Relaxed structures: amorphous SiO2/HfO2 with an oxide layer of 75% Mo and 25% Ga

Each slab has the added oxide between SiO2 below and HfO2 above. Learned potentials melted, quenched and relaxed it. DFT then relaxed only its middle, for up to 12 steps.

A slab (Ga2Hf24Mo6O117Si24), relaxed in r2SCAN:
173
Lattice="10.5 0 0 0 10.5 0 0 0 30" pbc="T T F"
O 1.498 8.148 5.041
O 9.318 9.075 5.142
O 4.139 8.991 5.17
O 6.758 9.815 5.41
O 3.448 6.298 5.46
Si 2.994 7.885 5.644
Si 0.307 8.926 5.832
O 0.81 10.486 5.935
Si 5.265 9.789 6.096
Si 8.231 9.89 6.069
O 5.073 0.924 6.271
O 8.931 0.849 6.46
O 4.364 3.748 6.501
O 0.397 2.699 6.713
Si 3.603 5.219 6.721
Si 0.012 1.104 6.823
Si 4.455 2.186 7.108
O 2.082 4.79 7.152
O 10.45 8.149 7.25
O 2.952 1.601 7.306
O 2.825 8.132 7.251
O 5.263 8.869 7.474
O 8.076 9.159 7.502
Si 1.056 3.74 7.821
O 4.382 6.175 7.829
O 8.307 6.559 7.921
Si 4.171 7.804 8.11
Si 9.045 8.014 8.079
O 0.596 0.721 8.321
O 5.297 2.321 8.507
Si 2.056 1.378 8.639
O 6.665 4.502 8.622
O 10.365 4.466 8.628
O 1.788 2.92 9.057
Si 7.388 5.919 9.092
Si 6.049 3.299 9.542
O 3.026 0.499 9.599
O 6.423 7.154 9.62
O 3.681 7.92 9.645
O 9.429 8.255 9.637
Si 9.915 4.738 10.127
O 8.476 5.505 10.235
O 7.248 2.517 10.321
O 5.503 9.78 10.444
O 4.972 3.795 10.679
O 0.635 5.596 10.694
Si 4.063 0.087 10.794
Si 6.184 8.281 10.834
O 9.703 3.359 10.945
Si 9.246 8.518 11.223
Si 3.54 7.966 11.278
Si 8.294 2.835 11.531
O 7.636 8.439 11.513
O 4.285 1.455 11.623
O 9.8 9.984 11.63
O 3.245 9.509 11.686
O 5.048 7.592 11.793
O 2.36 7.087 11.886
Si 4.311 3.036 11.967
Si 0.883 6.443 12.029
O 10.138 7.479 12.124
O 2.913 3.721 12.436
O 8.591 1.613 12.508
O 7.593 3.987 12.457
Si 9.439 0.314 12.988
O 5.261 3.148 13.285
O 0.958 5.387 13.255
Si 2.064 4.299 13.721
O 8.328 9.92 13.764
O 0.187 0.658 13.935
Mo 6.732 3.924 14.119
O 1.474 3.118 14.622
O 6.087 5.442 14.592
O 8.646 4.519 14.712
O 3.049 5.141 14.763
O 4.549 7.758 15.198
Si 8.207 9.41 15.273
O 7.162 8.168 15.351
Hf 1.339 1.323 15.47
O 6.842 2.804 15.477
O 9.672 8.702 15.618
O 3.018 0.378 15.67
Mo 5.783 7.289 16.221
O 7.777 0.091 16.254
O 4.056 3.08 16.366
Mo 3.455 4.678 16.505
Mo 8.745 4.789 16.47
O 0.094 0.326 16.772
O 10.174 5.621 16.77
O 7.408 5.888 16.815
O 4.789 5.802 16.997
Ga 7.37 1.616 17.117
Mo 10.47 9.112 17.245
O 1.513 8.251 17.339
O 1.985 1.958 17.436
O 8.712 3.096 17.357
Hf 3.707 0.915 17.455
O 2.089 4.625 17.555
O 5.604 1.68 17.744
O 5.55 8.329 17.65
O 8.963 8.541 18.056
O 3.413 9.928 18.919
O 7.766 1.292 19.002
O 4.059 4.372 19.179
O 6.768 6.635 19.218
O 0.5 9.696 19.151
O 0.152 1.765 19.288
Hf 1.769 2.934 19.318
O 7.19 3.959 19.346
O 0.101 4.271 19.325
O 3.885 7.268 19.345
O 3.63 1.917 19.351
Hf 5.43 2.912 19.509
O 0.194 7.211 19.547
Hf 1.971 8.222 19.514
Hf 9.014 2.892 19.596
Mo 5.614 7.905 19.728
O 7.118 9.055 19.698
Ga 9.009 8.083 19.846
Hf 7.373 0.29 20.747
Hf 3.64 0.347 20.765
Hf 0.245 0.357 20.791
O 5.583 1.289 20.814
Hf 7.192 5.359 20.83
Hf 3.718 5.51 20.792
Hf 0.225 5.611 20.797
O 8.785 6.608 20.944
O 2.06 6.659 20.929
O 1.937 1.467 20.998
O 2.037 4.157 21.116
O 5.136 9.182 21.132
O 8.977 1.47 21.166
O 5.491 6.667 21.215
O 2.022 9.39 21.21
O 9.106 9.41 21.184
O 5.449 4.068 21.29
O 8.928 4.137 21.276
O 0.222 5.243 22.901
O 3.722 5.239 22.904
O 7.203 5.242 22.906
O 0.22 10.494 22.906
O 3.705 10.486 22.901
O 7.225 10.488 22.905
O 0.216 2.72 23.103
O 3.714 2.71 23.087
O 7.21 2.716 23.093
O 0.22 7.966 23.093
O 3.718 7.962 23.095
O 7.222 7.966 23.103
Hf 1.968 3.833 23.384
Hf 5.46 3.835 23.388
Hf 8.963 3.831 23.386
Hf 1.969 9.084 23.386
Hf 5.468 9.077 23.385
Hf 8.972 9.085 23.392
Hf 0.216 1.247 24.49
Hf 3.712 1.246 24.482
Hf 7.213 1.249 24.484
Hf 0.22 6.499 24.484
Hf 3.717 6.495 24.488
Hf 7.217 6.495 24.49
O 5.463 10.455 24.848
O 1.97 2.398 24.913
O 5.46 2.396 24.913
O 8.958 2.396 24.912
O 1.97 5.206 24.856
O 5.463 5.203 24.866
O 8.965 5.206 24.852
O 1.967 7.648 24.914
O 5.467 7.645 24.915
O 8.972 7.646 24.915
O 1.964 10.455 24.862
O 8.97 10.457 24.863

A slab (Ga2Hf24Mo6O117Si24), relaxed in r2SCAN:
173
Lattice="10.5 0 0 0 10.5 0 0 0 30" pbc="T T F"
O 9.98 6.447 5.001
O 8.835 9.25 5.021
O 1.002 4.284 5.347
O 8.344 1.584 5.428
Si 9.176 7.733 5.639
O 8.813 4.104 5.742
O 4.013 0.08 5.802
O 3.7 4.014 5.764
Si 10.143 5.045 5.841
O 7.734 7.048 5.831
O 5.351 8.254 5.795
O 2.123 1.965 5.867
Si 8.335 0.041 5.95
O 6.27 3.27 6.013
Si 2.203 3.553 6.172
O 1.362 9.98 6.226
Si 7.845 2.907 6.263
O 6.756 10.362 6.29
O 5.545 5.747 6.383
Si 5.262 9.753 6.418
Si 2.582 0.539 6.455
Si 6.294 7.138 6.512
Si 5.084 4.227 6.581
O 10.095 8.07 6.936
O 9.394 0.018 7.205
Si 0.196 9.522 7.291
O 10.331 5.324 7.443
O 1.98 3.914 7.761
O 7.871 2.614 7.878
O 4.989 9.603 8.005
O 2.798 0.661 8.054
O 6.611 7.559 8.06
O 4.756 4.007 8.15
Si 0.583 4.335 8.49
O 10.26 2.956 8.663
O 0.914 9.46 8.74
Si 5.836 8.628 8.976
Si 8.774 2.644 9.216
Si 2.109 10.403 9.317
Si 4.198 4.069 9.662
O 0.704 5.09 9.904
O 4.854 7.754 9.901
O 6.688 9.617 9.941
O 3.147 2.888 9.997
O 8.787 1.295 10.131
O 8.297 3.849 10.197
O 3.462 5.443 10.154
O 1.447 0.978 10.296
O 3.177 9.663 10.273
O 5.444 3.885 10.679
Si 2.17 2.178 11.068
Si 4.048 8.56 11.053
Si 6.308 10.181 11.422
O 5.485 1.078 11.516
Si 0.649 4.671 11.478
O 0.948 3.089 11.575
Si 3.226 5.954 11.692
Si 8.825 1.072 11.752
Si 8.4 4.019 11.82
O 3.102 7.551 11.832
O 5.214 9.134 12.041
O 9.699 4.933 12.114
Si 5.579 4.308 12.242
O 7.712 10.448 12.168
O 10.224 0.483 12.32
O 3.056 1.735 12.341
O 1.823 5.42 12.27
O 8.519 2.512 12.436
O 7.11 4.756 12.444
O 4.508 5.477 12.568
Si 4.601 1.61 12.78
O 0.206 8.18 12.903
O 5.214 3.043 13.184
Mo 0.388 9.729 13.54
O 2.098 10.002 13.838
O 4.672 0.61 14.07
O 8.402 5.958 14.832
O 0.279 4.687 14.969
O 9.909 9.822 15.034
O 2.722 6.048 15.288
O 7.423 8.403 15.387
O 5.78 5.584 15.457
Mo 3.705 10.345 15.47
O 3.49 8.577 15.584
Mo 1.048 5.813 15.948
Mo 7.36 6.702 15.914
O 2.52 0.85 16.073
O 5.445 2.805 16.052
Ga 4.204 6.803 16.058
O 0.18 7.38 16.061
Mo 5.697 4.199 16.948
O 5.6 7.587 16.911
Hf 9.636 8.977 16.907
O 4.883 10.427 16.94
Ga 6.355 9.242 17.064
O 7.452 4.697 17.259
O 4.208 5.313 17.393
O 0.676 10.019 17.392
O 7.947 10.135 17.354
O 8.308 7.092 17.496
O 1.075 5.193 17.621
O 5.508 3.633 18.712
O 6.174 9.151 19.025
Hf 8.2 5.508 19.113
O 9.582 9.155 19.07
O 2.809 9.267 19.073
O 6.22 1.167 19.249
O 9.677 1.232 19.229
O 2.735 1.264 19.154
O 9.923 4.154 19.176
O 10.043 6.543 19.24
Hf 1.038 10.476 19.248
O 2.531 4.073 19.284
O 2.568 6.494 19.311
Hf 7.965 0.006 19.446
O 6.203 6.219 19.353
Hf 4.448 10.489 19.407
Hf 4.313 5.279 19.519
Mo 0.994 5.202 19.654
O 7.786 3.82 20.303
Hf 6.152 2.647 20.609
Hf 9.63 2.641 20.619
Hf 6.222 7.842 20.643
Hf 2.704 2.58 20.686
Hf 2.743 8.006 20.671
Hf 9.708 7.967 20.7
O 0.965 9.076 20.827
O 4.524 9.099 20.91
O 7.911 9.096 20.938
O 4.453 3.83 20.951
O 0.913 3.944 21.036
O 8.082 6.558 21.001
O 4.407 1.283 21.094
O 0.951 1.392 21.081
O 7.951 1.393 21.14
O 4.417 6.604 21.126
O 0.976 6.483 21.151
O 2.698 2.461 22.785
O 6.203 2.465 22.787
O 9.7 2.462 22.781
O 2.714 7.715 22.792
O 6.209 7.716 22.797
O 9.705 7.711 22.794
O 2.705 5.191 22.979
O 6.204 5.192 22.986
O 9.705 5.19 22.98
O 2.705 10.438 22.982
O 6.205 10.442 22.988
O 9.705 10.437 22.976
Hf 0.954 1.056 23.266
Hf 4.454 1.057 23.273
Hf 7.956 1.057 23.269
Hf 0.955 6.307 23.274
Hf 4.456 6.308 23.279
Hf 7.956 6.31 23.279
Hf 2.701 3.721 24.366
Hf 6.203 3.722 24.371
Hf 9.702 3.72 24.364
Hf 2.706 8.973 24.373
Hf 6.206 8.974 24.378
Hf 9.707 8.975 24.372
O 0.951 2.431 24.735
O 4.452 2.431 24.74
O 7.954 2.433 24.738
O 0.958 7.682 24.743
O 4.457 7.684 24.748
O 0.954 4.871 24.795
O 4.45 4.87 24.802
O 7.955 4.872 24.799
O 7.957 7.683 24.751
O 0.953 10.124 24.797
O 4.453 10.124 24.802
O 7.96 10.125 24.799

A slab (Ga2Hf24Mo6O117Si24), relaxed in r2SCAN:
173
Lattice="10.5 0 0 0 10.5 0 0 0 30" pbc="T T F"
O 6.786 10.088 5.104
O 1.712 0.873 5.233
O 9.535 0.22 5.31
O 4.285 0.281 5.298
O 4.627 8.132 5.364
O 4.343 5.45 5.611
O 7.779 2.079 5.664
O 3.583 2.873 5.656
O 2.183 6.984 5.679
Si 5.308 9.598 5.715
Si 8.001 0.454 5.842
Si 3.167 1.306 5.865
Si 0.483 0.132 6.044
O 9.868 6.897 5.989
Si 3.774 6.914 6.075
O 8.024 4.979 6.255
O 0.832 9.074 6.318
Si 4.42 4.039 6.439
Si 0.841 7.464 6.467
Si 7.532 3.424 6.588
O 5.934 3.531 6.646
Si 8.569 6.41 6.878
O 7.524 7.674 7.12
O 5.565 9.463 7.312
O 7.997 10.326 7.372
O 0.487 0.898 7.491
O 3.092 1.121 7.47
O 3.866 6.94 7.72
O 8.294 2.97 7.939
Si 7.041 9.083 7.874
O 3.903 4.361 7.953
O 1.005 6.893 7.991
Si 1.804 0.98 8.436
O 9.058 6.115 8.389
Si 3.947 5.738 8.826
O 1.494 2.323 9.296
O 2.319 10.309 9.431
O 6.926 9.024 9.454
Si 8.003 2.828 9.613
Si 1.248 6.713 9.563
O 5.344 5.914 9.668
O 2.693 6.013 9.797
Si 9.111 5.609 9.897
O 8.872 4.051 10.199
O 1.097 8.171 10.195
O 8.611 1.452 10.254
O 6.488 3.034 10.28
O 0.136 5.84 10.345
O 7.948 6.502 10.566
O 4.725 9.933 10.795
Si 3.176 10.413 10.832
Si 1.857 2.42 10.851
Si 6.369 6.321 10.897
Si 6.215 9.262 10.893
O 3.171 1.499 11.151
O 2.177 3.924 11.318
O 9.98 9.915 11.329
O 5.957 7.777 11.495
Si 0.776 8.956 11.548
Si 8.759 0.471 11.553
O 7.322 10.16 11.701
O 0.65 1.855 11.782
Si 6.043 3.511 11.845
O 6.366 5.099 11.931
O 2.202 9.673 11.918
O 4.482 3.522 12.337
Si 3.005 3.975 12.711
O 0.412 7.847 12.691
O 6.781 2.535 12.847
O 9.081 1.244 13.018
O 2.814 5.434 13.416
O 10.081 3.962 13.484
Mo 0.327 2.462 13.57
O 2.15 2.939 13.691
O 8.534 8.055 13.965
Si 10.152 8.136 14.091
Ga 7.609 1.673 14.176
O 5.673 7.963 14.296
O 7.001 10.452 14.529
O 6.312 4.764 14.591
O 0.068 9.592 14.564
Mo 7.03 8.697 14.924
Mo 2.043 6.194 14.955
O 0.238 6.935 15.111
O 0.091 1.907 15.249
O 3.092 7.402 15.442
O 8.003 2.844 15.561
O 2.221 0.366 15.86
Mo 7.399 4.691 15.867
O 7.961 6.448 15.971
O 2.013 5.063 16.202
O 4.7 10.092 16.377
Hf 0.312 10.21 16.437
O 8.923 0.653 16.719
O 9.47 4.567 16.675
O 6.852 8.713 16.704
O 9.507 8.612 17.122
Mo 3.274 10.351 17.215
Hf 9.63 2.586 17.254
O 6.434 4.539 17.325
Hf 9.572 6.536 17.337
O 1.722 8.986 17.355
Ga 8.051 9.788 17.583
O 0.634 1.263 17.773
O 6.416 0.696 18.016
O 3.31 1.299 18.323
O 8.363 6.029 18.838
O 8.221 2.733 18.877
O 0.117 3.349 18.941
O 3.606 9.296 18.914
O 0.166 6.947 19.044
O 5.734 6.659 19.208
Hf 1.844 8.145 19.26
O 8.186 10.359 19.322
O 5.819 3.053 19.366
Hf 6.598 5.005 19.377
Mo 6.891 1.459 19.48
Hf 1.594 1.954 19.466
O 2.909 6.516 19.508
O 2.741 3.532 19.843
O 0.66 9.672 19.919
Hf 9.373 6.447 20.623
O 5.48 1.053 20.657
Hf 4.3 2.966 20.75
Hf 9.49 3.275 20.676
Hf 4.419 6.815 20.677
Hf 4.133 9.95 20.765
Hf 9.543 10.206 20.802
O 0.119 1.596 20.879
O 5.056 4.862 20.967
O 2.886 1.285 21.138
O 8.025 1.477 21.149
O 0.002 4.91 21.138
O 7.91 4.856 21.053
O 8.742 8.337 21.116
O 5.401 8.562 21.101
O 2.717 8.443 21.214
O 3.905 3.132 22.839
O 9.156 3.128 22.835
O 3.905 6.631 22.837
O 9.155 6.627 22.836
O 3.905 10.129 22.838
O 9.154 10.127 22.836
O 1.377 3.128 23.034
O 6.627 3.128 23.033
O 1.377 6.63 23.032
O 6.626 6.628 23.031
O 1.377 10.13 23.033
O 6.626 10.128 23.031
Hf 2.489 1.379 23.322
Hf 7.739 1.378 23.318
Hf 2.49 4.881 23.322
Hf 7.74 4.878 23.318
Hf 2.491 8.38 23.321
Hf 7.739 8.379 23.318
Hf 5.154 3.128 24.423
Hf 10.402 3.128 24.422
Hf 5.153 6.627 24.422
Hf 10.402 6.627 24.421
Hf 5.153 10.127 24.422
Hf 10.403 10.127 24.422
O 1.048 1.377 24.846
O 3.856 1.381 24.796
O 6.298 1.378 24.844
O 9.105 1.381 24.793
O 1.046 4.878 24.844
O 3.856 4.885 24.797
O 6.298 4.877 24.843
O 9.106 4.88 24.794
O 1.048 8.379 24.845
O 3.856 8.381 24.797
O 6.299 8.377 24.841
O 9.105 8.379 24.793

A slab (Ga2Hf24Mo6O117Si24), relaxed in r2SCAN:
173
Lattice="10.5 0 0 0 10.5 0 0 0 30" pbc="T T F"
O 10.209 9.089 5.207
O 7.659 10.104 5.197
O 9.969 1.146 5.294
O 5.818 1.536 5.312
O 5.078 9.391 5.272
O 4.571 6.675 5.388
O 2.568 8.235 5.407
O 1.618 2.688 5.557
Si 9.177 10.267 5.727
Si 6.171 0 5.773
O 4.926 4.071 5.759
O 2.42 5.132 5.798
O 7.561 3.459 5.946
Si 4.148 8.184 5.861
Si 1.2 8.951 5.921
O 1.77 10.483 5.933
Si 0.911 1.338 6.063
Si 6.017 2.934 6.151
Si 4.015 5.354 6.176
Si 1.333 4.062 6.392
O 10.188 4.301 6.399
Si 8.727 3.839 7.036
O 0.701 8.116 7.225
O 6.209 0.022 7.403
O 9.097 10.41 7.367
O 4.386 8.223 7.484
O 0.667 1.459 7.663
O 5.759 2.565 7.722
O 4.184 5.686 7.785
O 1.819 3.884 7.913
O 8.077 5.046 7.897
O 8.884 2.545 8.009
Si 9.695 1.157 8.253
Si 5.887 1.155 8.513
Si 4.749 7.035 8.544
O 1.076 6.187 8.831
O 6.361 6.863 8.754
Si 0.97 7.788 8.76
Si 7.427 5.749 9.179
O 4.498 0.814 9.289
Si 1.44 4.682 9.275
O 2.268 8.572 9.306
O 7.026 1.13 9.652
O 9.605 0.803 9.817
O 10.355 8.316 9.799
O 0.159 3.966 9.994
O 8.58 6.549 9.952
O 4.278 7.239 10.052
O 6.793 4.659 10.201
O 7.982 9.233 10.216
Si 8.172 0.317 10.447
O 2.548 4.85 10.482
Si 8.978 7.985 10.561
Si 3.132 8.209 10.628
Si 3.908 0.621 10.774
O 2.398 1.238 10.834
O 3.726 9.572 11.22
Si 10.295 4.036 11.587
O 2.318 7.288 11.688
Si 7.2 4.58 11.775
Si 2.165 5.684 11.849
O 4.826 1.37 11.857
O 8.74 4.101 11.872
O 8.143 0.748 11.989
O 0.629 5.3 12.199
O 8.933 7.806 12.168
O 0.286 10.172 12.217
Mo 1.229 1.072 12.291
O 0.319 2.692 12.334
O 6.275 3.466 12.488
O 7.024 5.988 12.497
O 6.012 8.448 12.451
Si 5.533 2.162 13.056
O 3.14 5.2 13.068
Mo 7.314 7.756 13.234
Si 7.904 0.487 13.567
O 2.136 0.947 13.704
O 6.486 1.197 13.909
O 7.98 9.454 13.995
O 4.387 2.729 14.099
O 9.034 1.385 14.396
Mo 3.743 4.369 14.613
O 6.869 7.132 14.837
O 4.518 9.149 14.859
O 4.973 5.29 15.386
O 9.808 6.055 15.409
O 2.517 4.14 15.742
Mo 9.58 1.464 16.169
O 0.122 8.647 16.181
O 0.681 0.803 16.297
Ga 6.449 6.293 16.472
Mo 4.578 9.329 16.534
Mo 9.732 7.177 16.663
O 3.193 0.157 16.932
O 7.33 4.768 16.91
O 2.713 8.075 16.922
Ga 1.598 9.582 16.881
O 5.901 10.351 16.857
O 8.544 0.38 17.02
O 9.438 2.964 17.084
O 8.019 7.559 17.108
O 5.206 7.511 17.198
O 10.137 6.495 18.302
Hf 3.551 7.184 18.54
Hf 8.096 4.006 18.571
O 4.612 5.368 18.645
O 1.421 9.842 18.702
O 7.173 2.221 18.8
O 4.339 2.325 18.812
O 1.805 2.376 18.917
O 2.092 5.732 18.871
O 4.064 9.249 18.898
O 9.397 9.271 19.035
Hf 8.055 0.358 19.107
Hf 3.078 0.63 19.095
O 6.867 9.202 19.059
O 7.368 5.817 19.173
Hf 3.183 3.978 19.278
Hf 8.217 7.637 19.358
O 9.864 4.104 19.745
O 9.651 1.009 20.112
Hf 0.576 5.904 20.255
Hf 5.704 2.267 20.377
Hf 0.472 2.428 20.388
Hf 5.745 5.663 20.413
O 4.509 7.321 20.39
Hf 5.431 9.195 20.448
Hf 0.455 9.29 20.357
O 4.47 0.547 20.611
O 9.716 7.394 20.682
O 1.717 7.668 20.689
O 7.026 3.93 20.755
O 4.471 3.991 20.794
O 1.72 0.554 20.852
O 6.987 0.559 20.852
O 1.744 4.132 20.871
O 6.932 7.56 20.942
O 0.586 2.303 22.502
O 5.837 2.305 22.506
O 0.591 5.806 22.505
O 5.84 5.804 22.506
O 0.589 9.308 22.505
O 5.84 9.307 22.507
O 3.115 2.305 22.704
O 8.365 2.304 22.702
O 3.118 5.803 22.703
O 8.368 5.804 22.7
O 3.118 9.305 22.703
O 8.366 9.305 22.709
Hf 2.004 0.554 22.988
Hf 7.254 0.554 22.992
Hf 2.004 4.054 22.989
Hf 7.253 4.054 22.989
Hf 2.006 7.554 22.989
Hf 7.255 7.554 22.991
Hf 4.589 2.304 24.093
Hf 9.841 2.303 24.09
Hf 4.592 5.803 24.092
Hf 9.84 5.803 24.09
Hf 4.591 9.305 24.092
Hf 9.844 9.303 24.093
O 0.639 0.555 24.462
O 3.446 0.555 24.515
O 5.888 0.556 24.464
O 8.698 0.556 24.517
O 0.636 4.054 24.46
O 3.445 4.055 24.518
O 5.887 4.053 24.462
O 8.696 4.054 24.513
O 0.638 7.556 24.461
O 3.448 7.555 24.514
O 5.888 7.553 24.463
O 8.697 7.551 24.517

A slab (Ga2Hf24Mo6O117Si24), relaxed in r2SCAN:
173
Lattice="10.5 0 0 0 10.5 0 0 0 31" pbc="T T F"
O 7.376 3.233 5.344
O 6.539 0.26 5.752
Si 7.037 1.801 6.129
O 9.09 5.178 6.244
O 6.461 5.6 6.298
Si 7.638 4.477 6.385
O 8.537 1.467 6.657
O 10.352 9.984 6.713
O 4.227 7.091 6.757
O 6.605 8.215 6.816
O 0.634 2.072 6.937
O 5.668 2.308 6.869
O 10.481 7.232 6.972
Si 6.073 9.755 6.968
Si 5.798 6.813 7.127
O 4.453 9.65 7.105
Si 9.944 0.983 7.243
O 2.06 8.692 7.239
O 3.15 3.108 7.334
O 0.946 4.693 7.345
Si 10.15 5.696 7.369
Si 0.469 8.68 7.489
Si 3.575 8.362 7.575
Si 1.544 3.213 7.675
O 7.687 3.846 7.883
Si 4.573 2.698 7.994
O 6.627 10.364 8.384
O 5.784 6.479 8.734
O 9.738 0.863 8.844
O 5.279 3.87 8.909
O 9.519 5.755 8.862
O 4.537 1.378 8.95
O 0.088 8.867 9.071
O 3.736 7.984 9.164
O 1.504 2.949 9.262
Si 6.876 3.673 9.267
Si 5.978 0.838 9.516
O 7 2.115 9.683
Si 9.804 10.067 9.794
Si 4.985 7.238 9.931
O 8.293 9.736 10.222
O 7.551 4.656 10.34
Si 8.739 5.761 10.273
O 8.166 7.216 10.484
O 5.937 8.336 10.652
Si 1.599 3.142 10.87
O 5.793 0.345 11.028
Si 7.508 8.56 11.012
O 4.569 6.154 11.065
O 0.261 10.296 11.053
O 1.555 4.733 11.249
O 3.037 2.665 11.395
O 9.706 5.529 11.526
O 0.517 2.271 11.762
Si 0.683 5.787 12.102
O 1.176 7.329 12.174
Si 0.189 0.773 12.318
Si 5.516 0.67 12.591
O 7.798 8.877 12.56
Si 4.528 5.96 12.679
O 5.013 2.174 12.858
Si 3.597 2.946 12.905
O 9.251 0.665 13.004
O 4.509 9.974 13.026
O 3.793 4.572 13.075
O 3.841 7.333 13.257
O 5.984 5.921 13.423
O 1.198 10.482 13.37
O 6.808 0.586 13.515
Ga 1.494 8.577 13.488
Si 8.107 10.143 13.566
O 0.555 5.307 13.703
O 2.654 2.284 14.021
Si 4.318 8.713 14.036
O 8.46 6.487 14.118
O 2.858 9.134 14.685
Mo 10.022 6.352 14.818
O 0.336 7.939 14.811
O 5.613 8.415 14.927
O 8.366 9.565 15.017
Hf 2.078 0.763 15.227
Mo 6.467 6.06 15.249
O 7.184 4.581 15.706
O 0.517 1.883 15.956
O 4.951 6.046 16.121
O 3.612 1.111 16.346
O 9.889 5.675 16.407
Hf 6.949 9.192 16.445
O 6.155 0.559 16.45
O 7.509 7.046 16.478
O 1.448 10.034 16.853
O 5.375 3.109 17.281
Mo 5.018 1.48 17.507
Mo 0.239 2.713 17.55
O 1.578 3.772 17.737
O 9.142 3.533 17.755
O 2.801 7.736 17.788
O 5.655 8.551 17.848
Hf 8.228 5.41 17.887
O 10.454 8.057 17.959
O 8.046 9.855 17.99
Hf 4.614 6.874 18.159
Mo 1.425 8.843 18.167
O 6.399 5.582 18.631
O 0.424 1.554 18.849
O 3.623 1.649 18.95
O 3.861 5.132 18.989
O 6.019 0.912 19.071
Ga 3.312 3.457 19.277
O 9.165 6.059 19.359
Mo 7.279 9.811 19.647
O 1.51 9.809 19.758
O 4.894 7.138 20.096
O 7.63 8.155 20.15
O 1.885 3.488 20.436
O 1.468 7.04 20.381
O 8.363 0.267 20.503
Hf 5.569 5.138 20.528
O 4.806 3.284 20.58
Hf 1.19 1.476 20.842
O 7.459 4.305 20.793
Hf 4.951 1.307 20.923
O 5.652 9.772 20.892
Hf 8.68 6.652 21.214
O 10.08 2.586 21.34
Hf 1.631 5.329 21.274
Hf 1.183 8.762 21.556
O 3.118 0.975 21.724
Hf 4.964 8.079 21.833
O 9.864 8.061 21.75
O 0.236 0.164 21.892
O 6.692 1.639 21.936
Hf 8.278 2.907 21.872
O 3.471 5.644 21.94
O 6.615 6.4 21.934
O 10.2 5.46 21.965
O 3.151 8.462 21.968
O 1.508 4.317 23.558
O 5.002 4.318 23.557
O 8.505 4.322 23.552
O 1.502 9.568 23.555
O 5.011 9.569 23.553
O 8.501 9.57 23.555
O 5.007 1.593 23.748
O 8.505 1.598 23.739
O 5.005 6.845 23.747
O 8.504 6.846 23.748
O 1.504 1.593 23.755
O 1.507 6.843 23.75
Hf 3.254 0.48 24.038
Hf 6.757 0.478 24.037
Hf 10.252 0.48 24.039
Hf 3.255 5.728 24.043
Hf 6.754 5.73 24.038
Hf 10.254 5.731 24.038
Hf 1.505 3.066 25.142
Hf 5.007 3.062 25.14
Hf 8.505 3.064 25.134
Hf 1.505 8.314 25.138
Hf 5.006 8.314 25.138
Hf 8.504 8.315 25.139
O 3.254 4.356 25.516
O 6.753 4.355 25.508
O 10.253 4.358 25.509
O 3.255 9.607 25.507
O 6.754 9.606 25.513
O 10.25 9.607 25.51
O 3.256 1.915 25.566
O 6.759 1.913 25.563
O 10.25 1.916 25.565
O 3.256 7.166 25.566
O 6.753 7.164 25.565
O 10.255 7.166 25.564
